Relaxed structures: HfTa5Mn6

Films of HfTa5Mn6 with (010) faces were cut to different thicknesses. Each has the bulk's composition, and bare surfaces. Indices refer to the conventional cell of the ordered crystal (Cmmm). On the cubic axes of the simpler crystal in which Hf and Ta aren't told apart, (010) is of the type {110}. The in-plane lattice was held at the bulk's, and all atoms relaxed.

The (010) surface of HfTa5Mn6 (Cmmm), 6.5 Å film, spin-polarized, relaxed in PBEsol (VASP):
12
Lattice="6.0771 0 0 0 4.2979 0 0 0 17.3572" pbc="T T F"
Ta 0 0 6.498
Ta 3.039 0 6.506
Mn 1.543 2.149 6.609
Mn 4.534 2.149 6.609
Mn 1.545 0 8.679
Mn 4.532 0 8.679
Hf 0 2.149 8.679
Ta 3.039 2.149 8.679
Mn 1.543 2.149 10.748
Mn 4.534 2.149 10.748
Ta 0 0 10.859
Ta 3.039 0 10.852

The (010) surface of HfTa5Mn6 (Cmmm), 12.9 Å film, spin-polarized, relaxed in PBEsol (VASP):
24
Lattice="6.0771 0 0 0 4.2979 0 0 0 23.8121" pbc="T T F"
Ta 0 0 6.524
Ta 3.039 0 6.523
Mn 1.545 2.149 6.612
Mn 4.532 2.149 6.612
Mn 1.545 0 8.651
Mn 4.532 0 8.651
Hf 0 2.149 8.695
Ta 3.039 2.149 8.692
Ta 0 0 10.85
Ta 3.039 0 10.836
Mn 1.532 2.149 10.858
Mn 4.545 2.149 10.858
Mn 1.532 0 12.955
Mn 4.545 0 12.955
Ta 0 2.149 12.962
Ta 3.039 2.149 12.977
Hf 0 0 15.117
Ta 3.039 0 15.12
Mn 1.545 2.149 15.161
Mn 4.532 2.149 15.161
Mn 1.545 0 17.2
Mn 4.532 0 17.2
Ta 0 2.149 17.288
Ta 3.039 2.149 17.289

The (010) surface of HfTa5Mn6 (Cmmm), 19.4 Å film, spin-polarized, relaxed in PBEsol (VASP):
36
Lattice="6.0771 0 0 0 4.2979 0 0 0 30.267" pbc="T T F"
Ta 0 0 6.53
Ta 3.039 0 6.53
Mn 1.545 2.149 6.617
Mn 4.532 2.149 6.617
Mn 1.545 0 8.653
Mn 4.532 0 8.653
Hf 0 2.149 8.701
Ta 3.039 2.149 8.698
Ta 3.039 0 10.843
Ta 0 0 10.858
Mn 1.532 2.149 10.855
Mn 4.545 2.149 10.855
Mn 1.534 0 12.954
Mn 4.544 0 12.954
Ta 0 2.149 12.978
Ta 3.039 2.149 12.988
Hf 0 0 15.133
Ta 3.039 0 15.133
Mn 1.545 2.149 15.133
Mn 4.532 2.149 15.133
Mn 1.534 0 17.313
Mn 4.544 0 17.313
Ta 0 2.149 17.289
Ta 3.039 2.149 17.279
Ta 0 0 19.409
Ta 3.039 0 19.424
Mn 1.532 2.149 19.412
Mn 4.545 2.149 19.412
Mn 1.545 0 21.614
Mn 4.532 0 21.614
Hf 0 2.149 21.566
Ta 3.039 2.149 21.569
Ta 0 0 23.737
Ta 3.039 0 23.737
Mn 1.545 2.149 23.65
Mn 4.532 2.149 23.65
